Relaxed structures: P63/mmc Zr(0001) on P-4m2 Si3Ge(110) [diamond structure (100)]

10 cells of Zr(0001) on 3 of Si3Ge(110), with [1-100] along [001]; the film is strained by +1.4% and −1.9% in the plane and +0.1% along its normal. The learned potential PET-MAD placed the film on the substrate, for up to three pairs of terminations. DFT then relaxed up to 6 Å on each side of the interface, with the rest of the substrate held and the rest of the film rigid, and the same atoms of each slab alone.

The interface (Ge27H12Si81Zr50), relaxed in r2SCAN+rVV10:
170
Lattice="0 5.496 0 -16.4109 0 0 0 0 50.4" pbc="T T F"
H -13.23 0.549 6.904
H -7.76 0.549 6.904
H -2.289 0.549 6.904
H -11.511 2.248 6.898
H -6.041 2.248 6.898
H -0.571 2.248 6.898
Si -12.373 1.404 7.771
Si -6.902 1.404 7.771
Si -1.432 1.404 7.771
H -15.636 4.768 8.15
H -10.165 4.768 8.15
H -4.695 4.768 8.15
H -14.447 3.562 8.284
H -8.977 3.562 8.284
H -3.507 3.562 8.284
Ge -11.011 0.074 9.132
Ge -5.541 0.074 9.132
Ge -0.071 0.074 9.132
Si -13.635 2.713 9.19
Si -8.165 2.713 9.19
Si -2.695 2.713 9.19
Si -15.063 1.402 10.505
Si -9.592 1.402 10.505
Si -4.122 1.402 10.505
Si -12.285 4.102 10.505
Si -6.815 4.102 10.505
Si -1.345 4.102 10.505
Si -16.404 2.755 11.884
Si -10.934 2.755 11.884
Si -5.463 2.755 11.884
Ge -13.682 5.493 11.869
Ge -8.211 5.493 11.869
Ge -2.741 5.493 11.869
Si -12.312 1.408 13.239
Si -6.842 1.408 13.239
Si -1.372 1.408 13.239
Si -15.037 4.09 13.249
Si -9.567 4.09 13.249
Si -4.097 4.09 13.249
Ge -10.941 0 14.613
Ge -5.47 0 14.613
Ge 0 0 14.613
Si -13.676 2.748 14.613
Si -8.205 2.748 14.613
Si -2.735 2.748 14.613
Si -15.043 1.401 15.98
Si -9.573 1.401 15.98
Si -4.103 1.401 15.98
Si -12.308 4.095 15.98
Si -6.838 4.095 15.98
Si -1.368 4.095 15.98
Ge -13.676 0 17.348
Ge -8.205 0 17.348
Ge -2.735 0 17.348
Si -10.941 2.748 17.348
Si -5.47 2.748 17.348
Si 0 2.748 17.348
Si -12.308 1.401 18.715
Si -6.838 1.401 18.715
Si -1.368 1.401 18.715
Si -15.043 4.095 18.715
Si -9.573 4.095 18.715
Si -4.103 4.095 18.715
Ge -10.941 0 20.083
Ge -5.47 0 20.083
Ge 0 0 20.083
Si -13.676 2.748 20.083
Si -8.205 2.748 20.083
Si -2.735 2.748 20.083
Si -15.043 1.401 21.451
Si -9.573 1.401 21.451
Si -4.103 1.401 21.451
Si -12.308 4.095 21.451
Si -6.838 4.095 21.451
Si -1.368 4.095 21.451
Ge -13.676 0 22.818
Ge -8.205 0 22.818
Ge -2.735 0 22.818
Si -10.941 2.748 22.818
Si -5.47 2.748 22.818
Si 0 2.748 22.818
Si -12.308 1.401 24.186
Si -6.838 1.401 24.186
Si -1.368 1.401 24.186
Si -15.043 4.095 24.186
Si -9.573 4.095 24.186
Si -4.103 4.095 24.186
Ge -10.941 0 25.553
Ge -5.47 0 25.553
Ge 0 0 25.553
Si -13.676 2.748 25.553
Si -8.205 2.748 25.553
Si -2.735 2.748 25.553
Si -15.055 1.43 26.92
Si -9.591 1.406 26.911
Si -4.086 1.38 26.934
Si -12.292 4.097 26.931
Si -6.865 4.088 26.913
Si -1.345 4.088 26.932
Ge -13.614 0.095 28.25
Ge -2.672 0.001 28.328
Si -10.941 2.732 28.323
Si -5.536 2.688 28.26
Ge -8.299 5.444 28.269
Si -16.387 2.771 28.35
Si -4.02 3.936 29.529
Si -7.062 1.466 29.618
Si -14.883 4.124 29.598
Si -1.238 1.337 29.778
Si -12.283 1.437 29.802
Si -9.742 4.171 29.771
Ge -15.804 0.324 30.995
Ge -9.021 2.14 31.035
Si -2.844 2.604 31.052
Si -13.282 3.238 31.117
Si -11.55 5.043 31.077
Si -6.815 0.359 31.619
Si -6.759 3.212 31.612
Ge -4.558 4.82 31.644
Si -1.18 4.197 31.653
Zr -9.197 4.507 32.662
Zr -1.113 1.428 32.925
Zr -11.028 1.607 33.023
Zr -14.198 1.458 33.177
Zr -4.663 1.792 33.16
Zr -15.593 4.109 33.323
Zr -12.509 4.345 33.536
Zr -2.815 4.293 33.623
Zr -7.866 1.842 33.669
Zr -6.213 4.546 33.904
Zr -15.957 0.794 35.678
Zr -2.767 0.99 35.739
Zr -10.819 3.418 35.714
Zr -9.55 0.672 35.766
Zr -12.644 0.918 35.883
Zr -0.99 3.547 35.917
Zr -14.269 3.546 35.975
Zr -6.016 1.055 36.051
Zr -4.319 3.624 36.055
Zr -7.858 3.653 36.115
Zr -14.251 1.694 38.486
Zr -10.969 1.694 38.486
Zr -7.687 1.694 38.486
Zr -4.404 1.694 38.486
Zr -1.122 1.694 38.486
Zr -15.892 4.442 38.486
Zr -12.61 4.442 38.486
Zr -9.328 4.442 38.486
Zr -6.045 4.442 38.486
Zr -2.763 4.442 38.486
Zr -15.893 0.836 41.095
Zr -12.611 0.836 41.095
Zr -9.329 0.836 41.095
Zr -6.046 0.836 41.095
Zr -2.764 0.836 41.095
Zr -14.252 3.584 41.095
Zr -10.97 3.584 41.095
Zr -7.688 3.584 41.095
Zr -4.405 3.584 41.095
Zr -1.123 3.584 41.095
Zr -14.266 1.688 43.524
Zr -10.983 1.688 43.524
Zr -7.701 1.688 43.524
Zr -4.419 1.688 43.524
Zr -1.137 1.688 43.524
Zr -15.907 4.436 43.524
Zr -12.624 4.436 43.524
Zr -9.342 4.436 43.524
Zr -6.06 4.436 43.524
Zr -2.778 4.436 43.524

The strained slab of P63/mmc Zr(0001) alone (Zr50), relaxed in r2SCAN+rVV10:
50
Lattice="0 5.496 0 -16.4109 0 0 0 0 24" pbc="T T F"
Zr -14.259 1.708 6.966
Zr -10.975 1.72 6.964
Zr -7.688 1.712 6.967
Zr -4.408 1.702 6.971
Zr -1.126 1.704 6.972
Zr -15.893 4.465 6.964
Zr -12.608 4.461 6.967
Zr -9.333 4.457 6.969
Zr -6.051 4.464 6.964
Zr -2.763 4.465 6.959
Zr -15.891 0.869 9.386
Zr -12.61 0.871 9.377
Zr -9.332 0.871 9.373
Zr -6.049 0.87 9.385
Zr -2.765 0.868 9.384
Zr -14.252 3.616 9.376
Zr -10.97 3.616 9.388
Zr -7.686 3.618 9.379
Zr -4.403 3.618 9.37
Zr -1.123 3.617 9.375
Zr -14.244 1.697 12.005
Zr -10.962 1.697 12.005
Zr -7.68 1.697 12.005
Zr -4.398 1.697 12.005
Zr -1.115 1.697 12.005
Zr -15.885 4.445 12.005
Zr -12.603 4.445 12.005
Zr -9.321 4.445 12.005
Zr -6.039 4.445 12.005
Zr -2.756 4.445 12.005
Zr -15.886 0.838 14.614
Zr -12.604 0.838 14.614
Zr -9.322 0.838 14.614
Zr -6.04 0.838 14.614
Zr -2.757 0.838 14.614
Zr -14.245 3.586 14.614
Zr -10.963 3.586 14.614
Zr -7.681 3.586 14.614
Zr -4.399 3.586 14.614
Zr -1.116 3.586 14.614
Zr -14.259 1.691 17.043
Zr -10.977 1.691 17.043
Zr -7.694 1.691 17.043
Zr -4.412 1.691 17.043
Zr -1.13 1.691 17.043
Zr -15.9 4.439 17.043
Zr -12.618 4.439 17.043
Zr -9.335 4.439 17.043
Zr -6.053 4.439 17.043
Zr -2.771 4.439 17.043
